Relaxed structures: Ge/Si0.1875Ge0.8125 on Si0.3125Ge0.6875(110)

Each layer is strained to the substrate's lattice, and an alloy is one quasirandom cell.

Bulk Si0.1875Ge0.8125, strained in its (110) plane (26 Ge and 6 Si atoms), relaxed in r2SCAN+rVV10:
32
Lattice="7.8941 0 0 0 11.164 0 0 0 7.9425" pbc="T T T"
Ge 3.946 0.014 0.992
Ge 7.893 0.032 0.962
Ge 1.974 4.207 1.01
Ge 5.921 4.207 0.958
Si 0.001 5.57 0.991
Si 3.948 5.586 0.964
Ge 1.972 9.772 0.981
Ge 5.921 9.772 0.989
Ge 7.889 6.946 2.949
Ge 0.026 1.422 2.974
Ge 3.92 1.423 2.974
Si 1.977 2.812 2.969
Ge 5.917 2.812 2.97
Ge 3.952 6.947 2.952
Ge 1.969 8.369 2.971
Ge 5.924 8.37 2.971
Ge 1.975 4.162 4.945
Ge 3.946 0.014 4.964
Ge 7.893 0.031 4.995
Ge 5.921 4.161 4.999
Ge 0.001 5.572 4.964
Ge 3.948 5.588 4.995
Ge 1.972 9.76 4.977
Ge 5.921 9.76 4.969
Ge 3.973 1.422 6.953
Si 7.869 1.422 6.954
Ge 1.947 2.784 6.957
Si 5.946 2.784 6.958
Ge 0.005 6.947 6.977
Si 3.943 6.947 6.977
Ge 2.001 8.341 6.958
Ge 5.894 8.34 6.958

A superlattice of the two layers (116 Ge and 12 Si atoms), relaxed in r2SCAN:
128
Lattice="7.8941 0 0 0 11.164 0 0 0 31.9576" pbc="T T T"
Ge 3.952 0.008 1.015
Ge 7.888 0.023 0.971
Ge 1.975 4.181 0.998
Ge 5.921 4.154 0.972
Ge 3.954 5.593 0.962
Ge 7.888 5.578 1.006
Ge 1.973 9.771 1.002
Ge 5.921 9.758 1.006
Ge -0.001 1.388 2.999
Ge 3.948 1.388 3.021
Ge 1.975 2.799 3.009
Ge 5.919 2.799 3.004
Ge 3.949 6.965 2.991
Ge 7.892 6.966 3.012
Ge 1.972 8.379 3.006
Ge 5.922 8.379 3.014
Ge 0.001 0.006 5.012
Ge 3.946 0.004 5.027
Ge 1.973 4.178 5.021
Ge 5.921 4.181 5.014
Ge 0.001 5.589 5.024
Ge 3.946 5.59 5.01
Ge 1.974 9.756 5.02
Ge 5.921 9.759 5.024
Ge 0 1.388 7.025
Ge 3.947 1.388 7.033
Ge 1.974 2.798 7.032
Ge 5.92 2.798 7.025
Ge 0 6.968 7.036
Ge 3.947 6.968 7.028
Ge 1.973 8.377 7.031
Ge 5.921 8.378 7.033
Ge 0 0.006 9.036
Ge 3.947 0.006 9.04
Ge 1.973 4.177 9.043
Ge 5.921 4.177 9.038
Ge 0 5.587 9.046
Ge 3.947 5.587 9.043
Ge 1.974 9.761 9.038
Ge 5.92 9.761 9.04
Ge 0 1.383 11.049
Ge 3.947 1.383 11.049
Ge 5.92 2.794 11.046
Ge 1.973 8.381 11.047
Ge 5.921 8.381 11.049
Ge 1.974 2.794 11.052
Ge 0 6.972 11.054
Ge 3.947 6.972 11.054
Ge 3.948 0.004 13.059
Ge 7.893 0.005 13.063
Ge 1.973 4.183 13.057
Ge 5.92 4.18 13.051
Ge 3.948 5.59 13.067
Ge 7.893 5.59 13.063
Ge 1.974 9.755 13.061
Ge 5.92 9.752 13.066
Ge 0.001 1.404 15.064
Ge 3.946 1.403 15.056
Ge 1.974 2.816 15.074
Ge 5.92 2.815 15.068
Ge 0.002 6.945 15.095
Ge 3.945 6.945 15.103
Ge 1.973 8.363 15.065
Ge 5.921 8.364 15.075
Ge 0.006 0.017 17.067
Ge 3.941 0.015 17.053
Ge 1.974 4.207 17.091
Ge 5.92 4.233 17.063
Si 0.006 5.581 17.062
Si 3.941 5.583 17.077
Ge 1.973 9.764 17.054
Ge 5.921 9.778 17.059
Ge 3.919 1.424 19.039
Si 1.975 2.811 19.046
Ge 3.95 6.951 19.045
Ge 7.891 6.951 19.022
Ge 1.971 8.369 19.049
Ge 5.923 8.371 19.041
Ge 0.028 1.424 19.062
Ge 5.918 2.811 19.051
Ge 3.947 0.016 21.034
Ge 1.975 4.162 21.02
Ge 0 5.572 21.035
Ge 5.921 9.762 21.04
Ge 7.893 0.033 21.079
Ge 5.921 4.159 21.08
Ge 3.949 5.586 21.081
Ge 1.972 9.764 21.052
Ge 3.974 1.423 23.027
Si 7.868 1.423 23.035
Ge 1.946 2.784 23.032
Si 5.947 2.784 23.038
Ge 0.005 6.949 23.048
Ge 2.002 8.342 23.032
Ge 5.893 8.341 23.031
Si 3.943 6.948 23.055
Ge 3.946 0.016 25.01
Ge 7.893 0.034 24.982
Ge 1.974 4.21 25.025
Ge 5.921 4.21 24.976
Si 0.001 5.571 25.002
Si 3.947 5.587 24.978
Ge 1.972 9.773 24.998
Ge 5.921 9.773 25.005
Ge 0.027 1.428 26.991
Ge 3.919 1.429 26.99
Si 1.976 2.817 26.983
Ge 5.917 2.818 26.989
Ge 3.952 6.945 26.962
Ge 7.889 6.943 26.96
Ge 1.969 8.367 26.987
Ge 5.924 8.368 26.985
Ge 0 0.033 29.007
Ge 3.945 0.016 28.977
Ge 1.975 4.159 28.962
Ge 5.921 4.161 29.023
Ge 0.001 5.571 28.975
Ge 3.947 5.587 29.005
Ge 1.972 9.766 28.989
Ge 5.921 9.769 28.976
Ge 3.975 1.408 30.979
Si 7.868 1.407 30.973
Ge 1.946 2.767 30.968
Si 5.947 2.768 30.974
Ge 0.003 6.973 30.966
Si 3.945 6.97 30.961
Ge 2.003 8.356 30.976
Ge 5.892 8.355 30.966
